Relaxed structures from a DFT study of Ga on As's site at the Ga core of the 90° Shockley partial in GaAs (F-43m)

They can include metastable forms and reference structures, such as a clean host or a free molecule. Learned potentials proposed many of the starting structures, and made any amorphous part.

The defect in the dipole's cell (As287Ga289, charge +1, net moment 1 μB), relaxed in r2SCAN:
576
Lattice="19.6274 -19.6999 0.0151 21.968 19.6999 -0.0305 0 0 16.0337" pbc="T T T"
As 22.637 -13.543 0.006
Ga 18.009 -12.713 0.009
Ga 24.92 -12.692 0.007
As 10.981 -10.274 0.014
As 17.97 -10.252 0.009
As 24.884 -10.245 0.005
Ga 20.289 -9.436 0.007
As 20.317 -6.977 0.011
As 27.197 -6.981 0.003
Ga 22.634 -6.155 0.007
Ga 29.501 -6.189 0.02
Ga 8.606 -6.135 0.006
Ga 15.683 -6.137 0.015
As 15.783 -3.671 0.035
As 22.748 -3.694 0.008
As 29.558 -3.733 0.012
Ga 18.147 -2.869 0.021
Ga 25.068 -2.862 -0.002
As 3.481 -0.425 0.049
Ga 1.133 0.414 0.004
Ga 7.989 0.407 -0.004
Ga 20.785 0.42 0.019
As 35.457 2.822 -0.001
As 21.114 2.865 0.008
As 14.309 3.025 -0.01
Ga 16.623 3.745 0.001
Ga 23.454 3.703 0
Ga 37.771 3.706 -0.017
As 30.6 6.092 0.026
As 16.695 6.183 0.006
As 23.571 6.157 0
Ga 32.941 6.941 -0.007
Ga 18.994 6.987 -0.001
Ga 25.905 6.968 0.001
As 12.133 9.436 -0.014
As 19.018 9.435 0.002
As 25.945 9.429 -0.005
Ga 14.432 10.222 0.026
Ga 28.273 10.248 0.005
Ga 21.317 10.26 -0.009
As 21.28 12.716 -0.014
As 28.253 12.715 -0.016
Ga 16.692 13.472 -0.011
Ga 23.584 13.536 -0.02
Ga 18.859 16.8 -0.026
As 18.433 -0.418 0.063
Ga 30.585 3.61 0.082
As 14.406 12.659 0.068
Ga 31.872 -3.008 0.214
Ga 13.894 0.639 0.197
As 32.436 -0.621 0.72
Ga 11.471 0.664 1.411
As 34.732 -0.614 1.735
As 12.161 -3.594 1.924
As 28.781 -0.474 1.948
Ga 24.297 0.424 1.938
As 10.982 3.031 1.858
As 17.001 -16.819 2.005
Ga 19.307 -15.988 2.009
As 19.181 -13.536 2.008
As 26.07 -13.533 1.996
Ga 14.476 -12.755 2.012
Ga 21.486 -12.717 2.007
As 14.466 -10.274 2.008
As 21.442 -10.262 2.007
As 28.309 -10.248 1.994
Ga 30.615 -9.49 2.002
Ga 9.812 -9.423 2.019
Ga 16.798 -9.437 2.015
Ga 23.743 -9.436 2.008
As 30.604 -7.066 2.009
As 16.829 -6.967 2.025
As 23.766 -6.984 2.008
As 9.816 -6.94 2.007
Ga 19.166 -6.156 2.016
Ga 26.068 -6.17 2.004
Ga 12.157 -6.073 1.953
As 5.021 -3.695 2.006
As 19.28 -3.694 2.026
As 26.157 -3.714 2.001
Ga 35.109 -3.032 2.006
Ga 7.346 -2.857 2.032
Ga 21.62 -2.865 2.008
Ga 28.462 -2.929 2.013
Ga 14.567 -2.827 2.01
As 21.933 -0.415 1.996
Ga 4.683 0.415 2.031
Ga 39.298 0.429 1.963
As 4.285 2.864 1.992
As 17.661 2.863 2.019
As 24.619 2.867 1.991
Ga 34.162 3.566 2.004
Ga 6.554 3.718 1.969
Ga 19.984 3.69 2.01
Ga 26.997 3.661 1.997
Ga 13.224 3.884 1.986
As 20.108 6.146 2.006
As 27.078 6.127 1.999
As 34.104 6.063 1.99
As 13.273 6.288 1.998
Ga 29.43 6.925 2.036
Ga 8.711 7.022 1.954
Ga 15.582 7.009 2.013
Ga 22.421 6.978 2.002
As 15.586 9.44 2.026
As 22.463 9.436 1.998
As 29.455 9.408 2.009
Ga 17.877 10.252 2.008
Ga 24.779 10.256 1.996
As 17.838 12.697 2.005
As 24.755 12.718 1.987
Ga 20.124 13.528 1.993
Ga 27.074 13.542 1.989
As 20.017 15.98 1.978
Ga 22.299 16.814 1.972
As 21.992 19.273 1.974
Ga 32.891 -6.291 2.116
As 7.084 -0.389 2.108
Ga 17.295 0.418 2.072
As 31.709 2.767 2.135
As 32.854 -3.862 2.239
As 14.894 -0.371 2.191
Ga 31.03 0.396 2.449
Ga 11.037 -0.4 3.558
As 38.095 -0.428 3.905
Ga 27.631 0.403 3.901
Ga 35.707 0.414 3.874
Ga 9.906 3.829 3.921
As 20.471 -16.827 4.007
Ga 22.765 -16 4.008
As 15.684 -13.549 4.01
As 22.635 -13.55 4.008
Ga 18.006 -12.721 4.01
Ga 24.925 -12.728 4.003
As 10.978 -10.282 4.021
As 17.971 -10.262 4.012
As 24.872 -10.281 4.007
Ga 27.161 -9.469 4.001
Ga 13.3 -9.405 4.004
Ga 20.29 -9.444 4.01
As 20.321 -6.986 4.012
As 27.155 -7.038 4.008
As 13.311 -6.919 3.986
Ga 29.464 -6.326 4.013
Ga 22.634 -6.157 4.009
Ga 8.621 -6.12 4.018
Ga 15.66 -6.112 4.023
As 29.454 -3.913 4.002
As 36.244 -3.76 4.029
As 8.601 -3.656 4.015
As 22.746 -3.701 4.006
As 15.734 -3.638 4.034
Ga 3.806 -2.892 4.007
Ga 18.117 -2.858 4.021
Ga 25.06 -2.876 4
Ga 10.964 -2.778 3.957
As 3.504 -0.433 3.994
As 25.327 -0.424 3.974
Ga 1.172 0.42 3.983
Ga 20.8 0.418 4.014
As 28.14 2.823 4.024
As 7.683 2.91 3.982
As 14.239 2.934 3.991
As 21.121 2.864 4.006
As 35.427 2.854 3.991
Ga 16.562 3.7 4.023
Ga 23.461 3.693 3.996
Ga 37.768 3.694 3.971
As 16.67 6.155 4.02
As 23.576 6.151 4
As 9.865 6.254 3.955
Ga 32.94 6.929 4.004
Ga 18.975 6.967 4.01
Ga 25.908 6.964 4
Ga 12.147 7.055 4.009
As 19.011 9.42 4.008
As 25.947 9.428 3.997
As 12.132 9.475 4.012
Ga 14.445 10.214 4.04
Ga 28.276 10.25 4.006
Ga 21.31 10.251 4.004
As 21.277 12.708 3.997
As 28.264 12.719 3.991
Ga 16.695 13.492 4.017
Ga 23.58 13.528 3.991
As 23.472 15.984 3.978
Ga 18.862 16.82 3.975
As 18.421 -0.408 4.07
Ga 8.373 0.519 4.058
Ga 30.567 3.603 4.13
As 30.593 6.086 4.07
As 14.426 12.64 4.079
Ga 31.665 -3.038 4.243
Ga 13.612 0.536 4.169
As 31.146 -0.635 4.771
Ga 10.909 0.684 5.716
As 28.839 -0.62 5.761
As 34.784 -0.478 5.921
As 6.993 -0.395 5.947
Ga 39.275 0.42 5.917
As 22.008 19.284 5.945
As 16.98 -16.827 6.007
Ga 19.295 -15.999 6.008
As 19.172 -13.544 6.015
As 26.072 -13.526 6.008
Ga 14.513 -12.712 6.015
Ga 21.479 -12.726 6.012
As 21.434 -10.27 6.015
As 14.484 -10.246 6.004
As 28.312 -10.245 6.006
Ga 30.611 -9.464 6.035
Ga 9.813 -9.427 6.03
Ga 16.813 -9.427 6.013
Ga 23.734 -9.446 6.008
As 16.843 -6.964 6.009
As 23.751 -6.996 6.014
As 30.602 -7.037 6.041
As 9.817 -6.944 6.023
Ga 19.176 -6.153 6.013
Ga 26.053 -6.197 6.012
Ga 12.159 -6.083 6.01
As 26.117 -3.752 6.013
As 5.012 -3.706 6.012
As 19.292 -3.696 6.007
As 12.176 -3.605 5.972
Ga 28.417 -3.023 5.987
Ga 7.328 -2.858 5.995
Ga 21.629 -2.867 6.008
Ga 35.083 -2.94 6.016
Ga 14.567 -2.779 6.05
As 21.94 -0.418 6.006
Ga 4.642 0.415 5.97
Ga 24.269 0.435 5.991
As 4.288 2.868 5.989
As 17.671 2.865 6.023
As 24.601 2.877 6.007
As 10.979 3.078 5.979
Ga 6.558 3.726 5.992
Ga 19.994 3.688 6.009
Ga 26.962 3.689 6
Ga 34.242 3.683 6.034
Ga 13.277 3.834 6.02
As 20.113 6.148 6.013
As 27.067 6.147 6.011
As 34.158 6.143 6.007
As 13.273 6.254 6.014
Ga 8.717 7.02 5.972
Ga 15.578 7.004 6.031
Ga 22.427 6.974 6.006
Ga 29.414 6.953 6.047
As 15.586 9.436 6.044
As 22.466 9.433 6.007
As 29.449 9.426 6.019
Ga 17.881 10.241 6.014
Ga 24.782 10.25 6.003
As 17.848 12.683 6.01
As 24.754 12.712 5.996
Ga 20.128 13.537 5.999
Ga 27.072 13.532 5.994
As 20.02 15.993 5.983
Ga 22.306 16.825 5.98
Ga 32.9 -6.279 6.094
Ga 17.228 0.426 6.066
As 31.911 2.821 6.149
As 32.868 -3.847 6.172
As 14.797 -0.309 6.18
Ga 32.554 0.442 6.455
As 10.258 -0.419 7.786
Ga 10.85 -2.842 7.919
As 25.477 -0.419 7.935
Ga 27.877 0.417 7.896
Ga 35.944 0.39 7.875
As 20.464 -16.829 8.008
Ga 22.755 -16.003 8.004
As 15.689 -13.538 8.022
As 22.639 -13.545 8.011
Ga 18.01 -12.713 8.021
Ga 24.92 -12.69 8
As 10.981 -10.274 8.037
As 17.97 -10.252 8.021
As 24.884 -10.243 8.01
Ga 13.314 -9.434 8.015
Ga 20.289 -9.435 8.019
Ga 27.18 -9.423 8.006
As 13.348 -6.963 7.99
As 20.317 -6.975 8.022
As 27.196 -6.978 8.018
Ga 22.633 -6.153 8.018
Ga 29.5 -6.187 8.037
Ga 8.602 -6.14 8.026
Ga 15.689 -6.139 8.014
As 36.236 -3.785 8.003
As 8.521 -3.679 8.025
As 15.799 -3.676 7.997
As 22.747 -3.691 8.017
As 29.557 -3.732 8.031
Ga 3.83 -2.871 8.021
Ga 18.161 -2.867 8.013
Ga 25.066 -2.861 8.01
As 3.555 -0.409 8.013
As 18.483 -0.419 8
As 38.246 -0.435 7.954
Ga 1.182 0.416 7.991
Ga 7.953 0.42 8.03
Ga 20.814 0.422 7.993
As 35.458 2.823 8.015
As 7.654 2.889 8.002
As 21.126 2.869 8.014
As 28.175 2.853 7.981
As 14.371 3.024 8.031
Ga 23.46 3.705 8.01
Ga 37.773 3.706 7.997
Ga 9.873 3.831 8.005
Ga 16.649 3.772 8.034
As 30.599 6.093 8.045
As 16.717 6.205 8.032
As 23.575 6.16 8.015
As 9.844 6.252 7.986
Ga 32.94 6.941 8.014
Ga 12.141 7.025 8.019
Ga 19.01 7.003 8.021
Ga 25.907 6.969 8.017
As 12.134 9.447 8.016
As 19.028 9.449 8.022
As 25.945 9.43 8.013
Ga 28.273 10.247 8.022
Ga 21.326 10.271 8.011
As 21.289 12.726 8.005
As 28.251 12.713 8.007
Ga 16.694 13.475 8.008
Ga 23.593 13.545 8
As 23.49 16.003 7.988
Ga 18.861 16.802 7.991
Ga 30.583 3.61 8.1
Ga 14.435 10.228 8.05
As 14.407 12.663 8.088
Ga 31.871 -3.008 8.232
Ga 13.89 0.639 8.321
As 32.433 -0.621 8.739
Ga 11.688 0.633 9.423
As 34.731 -0.612 9.752
As 12.251 -3.594 9.885
Ga 24.3 0.426 9.949
As 17.005 -16.819 10.017
Ga 19.311 -15.988 10.018
As 19.183 -13.535 10.021
As 26.05 -13.499 10
Ga 14.479 -12.756 10.029
Ga 21.487 -12.717 10.016
As 14.47 -10.275 10.024
As 21.441 -10.261 10.02
As 28.301 -10.228 10.012
Ga 30.611 -9.481 10.026
Ga 9.818 -9.409 10.042
Ga 16.801 -9.436 10.028
Ga 23.742 -9.435 10.018
As 30.602 -7.059 10.029
As 16.833 -6.964 10.032
As 23.762 -6.98 10.022
As 9.832 -6.917 10.027
Ga 19.169 -6.153 10.028
Ga 26.063 -6.164 10.018
Ga 12.182 -6.078 9.965
As 5.038 -3.679 10.034
As 19.285 -3.69 10.03
As 26.151 -3.709 10.017
Ga 35.109 -3.03 10.023
Ga 21.624 -2.86 10.019
Ga 28.457 -2.926 10.03
Ga 14.683 -2.817 10.001
As 28.772 -0.471 9.966
As 21.94 -0.41 9.997
Ga 4.677 0.418 10.048
Ga 39.315 0.43 9.967
As 4.249 2.865 10.003
As 17.72 2.874 10.031
As 24.623 2.871 10.005
As 10.984 2.952 9.954
Ga 34.164 3.565 10.021
Ga 20.02 3.704 10.027
Ga 26.999 3.666 10.014
Ga 6.491 3.763 9.972
Ga 13.222 3.849 10.001
As 27.083 6.134 10.015
As 34.106 6.062 10.008
As 20.129 6.158 10.024
As 13.277 6.264 10.031
Ga 8.695 7.048 9.976
Ga 15.582 7.006 10.034
Ga 22.437 6.989 10.021
As 15.586 9.438 10.047
As 22.474 9.447 10.017
As 29.462 9.419 10.027
Ga 17.877 10.253 10.026
Ga 24.789 10.268 10.015
As 17.839 12.699 10.023
As 24.767 12.729 10.008
Ga 20.126 13.531 10.01
Ga 27.085 13.559 10.012
As 20.02 15.984 9.995
Ga 22.302 16.819 9.988
As 22.018 19.28 9.965
Ga 32.89 -6.288 10.135
Ga 7.359 -2.81 10.061
As 15.218 -0.404 10.087
Ga 17.5 0.417 10.053
Ga 29.434 6.933 10.055
As 7.057 -0.349 10.159
As 31.708 2.767 10.153
As 32.854 -3.859 10.258
Ga 31.024 0.397 10.466
As 11.8 -0.389 11.679
Ga 11.19 -2.779 11.936
As 38.107 -0.426 11.914
Ga 27.623 0.405 11.922
Ga 35.715 0.415 11.887
Ga 9.847 3.842 11.949
As 20.456 -16.828 12.026
Ga 22.743 -15.995 12.026
As 15.688 -13.549 12.027
As 22.625 -13.545 12.025
Ga 18.01 -12.719 12.026
Ga 24.91 -12.716 12.02
As 10.984 -10.278 12.039
As 17.972 -10.258 12.03
As 24.864 -10.271 12.024
Ga 27.15 -9.455 12.018
Ga 13.308 -9.406 12.021
Ga 20.291 -9.44 12.027
As 20.317 -6.98 12.031
As 27.149 -7.026 12.025
As 13.326 -6.919 12.003
Ga 29.46 -6.319 12.031
Ga 22.632 -6.155 12.027
Ga 15.678 -6.119 12.04
Ga 8.678 -6.023 12.035
As 29.451 -3.908 12.019
As 36.244 -3.76 12.045
As 22.739 -3.697 12.026
As 8.706 -3.512 12.032
Ga 3.8 -2.884 12.024
Ga 18.152 -2.855 12.041
Ga 25.055 -2.872 12.019
As 3.485 -0.425 12.012
As 25.315 -0.419 11.997
Ga 1.16 0.419 11.998
Ga 20.86 0.421 12.046
As 28.138 2.826 12.042
As 14.293 2.881 11.981
As 21.147 2.871 12.028
As 35.432 2.854 12.007
As 7.577 3.007 11.993
Ga 16.585 3.697 12.023
Ga 23.479 3.703 12.017
Ga 37.775 3.694 11.987
As 16.684 6.15 12.033
As 23.592 6.163 12.019
As 9.844 6.266 11.963
Ga 32.943 6.931 12.021
Ga 12.134 7.045 12.023
Ga 18.984 6.969 12.025
Ga 25.924 6.983 12.018
As 19.014 9.42 12.025
As 12.128 9.468 12.03
As 25.969 9.452 12.015
Ga 21.312 10.254 12.021
Ga 28.302 10.289 12.022
As 21.278 12.709 12.014
As 28.31 12.774 12.009
Ga 16.693 13.491 12.034
Ga 23.58 13.531 12.008
As 23.469 15.986 11.995
Ga 18.862 16.821 11.99
As 15.773 -3.65 12.053
As 18.513 -0.41 12.098
Ga 14.078 0.409 12.069
Ga 30.566 3.605 12.148
As 30.595 6.089 12.087
Ga 14.44 10.211 12.057
As 14.425 12.637 12.097
Ga 8.087 0.617 12.234
Ga 31.663 -3.035 12.26
As 31.143 -0.634 12.788
Ga 10.319 0.633 13.269
As 28.837 -0.618 13.779
As 34.788 -0.478 13.934
Ga 39.272 0.419 13.935
As 10.935 2.945 13.911
As 16.979 -16.827 14.028
Ga 19.292 -15.997 14.032
As 19.171 -13.542 14.035
As 26.05 -13.498 14.037
Ga 14.517 -12.712 14.032
Ga 21.478 -12.724 14.035
As 21.432 -10.268 14.036
As 14.488 -10.245 14.023
As 28.304 -10.231 14.018
Ga 30.607 -9.461 14.048
Ga 9.818 -9.414 14.041
Ga 16.815 -9.424 14.035
Ga 23.734 -9.447 14.032
As 16.843 -6.96 14.039
As 23.749 -6.996 14.034
As 9.83 -6.923 14.036
Ga 19.177 -6.151 14.038
Ga 26.05 -6.195 14.033
Ga 12.176 -6.08 14.025
As 26.114 -3.75 14.032
As 5.013 -3.707 14.02
As 19.29 -3.692 14.045
As 12.227 -3.592 14.025
Ga 28.414 -3.021 14.005
Ga 21.629 -2.865 14.037
Ga 35.084 -2.94 14.031
Ga 7.322 -2.83 14.013
Ga 24.269 0.436 14.029
As 4.248 2.874 14.019
As 17.686 2.868 14.035
As 24.603 2.879 14.032
Ga 13.214 3.746 13.966
Ga 20.007 3.692 14.028
Ga 26.965 3.693 14.021
Ga 34.245 3.682 14.049
Ga 6.503 3.763 14.021
As 20.119 6.149 14.029
As 34.162 6.142 14.022
As 13.255 6.188 14.007
As 27.071 6.153 14.03
Ga 8.701 7.038 13.976
Ga 15.555 6.974 14.034
Ga 22.432 6.976 14.022
As 22.469 9.434 14.022
As 29.456 9.437 14.035
Ga 17.871 10.228 14.028
Ga 24.785 10.253 14.018
As 17.842 12.673 14.025
As 24.756 12.712 14.01
Ga 20.121 13.531 14.014
Ga 27.073 13.537 14.006
As 20.014 15.988 14
Ga 22.297 16.822 13.996
As 22 19.283 13.965
As 30.601 -7.035 14.056
Ga 32.899 -6.278 14.109
Ga 14.626 -2.813 14.081
As 6.812 -0.408 14.062
As 21.938 -0.415 14.062
Ga 4.518 0.415 14.053
Ga 17.332 0.425 14.096
Ga 29.418 6.961 14.063
As 15.575 9.413 14.057
As 32.868 -3.846 14.187
As 14.939 -0.355 14.207
As 31.913 2.822 14.164
Ga 32.557 0.443 14.468
As 10.327 -0.378 15.565
Ga 27.881 0.417 15.916
Ga 35.944 0.389 15.892
Ga 9.862 3.828 15.906
As 20.458 -16.827 16.038
Ga 22.751 -15.998 16.041
As 15.688 -13.538 16.041
Ga 13.313 -9.431 16.031
Ga 27.18 -9.427 16.029
As 13.342 -6.957 16.017
As 36.234 -3.788 16.019
As 8.527 -3.67 16.026
Ga 3.816 -2.881 16.032
Ga 10.851 -2.798 15.95
As 25.483 -0.421 15.962
As 38.245 -0.436 15.974
As 7.65 2.876 15.992
As 28.177 2.852 16
As 9.838 6.249 15.97
Ga 12.137 7.011 16.004
As 23.478 15.992 16
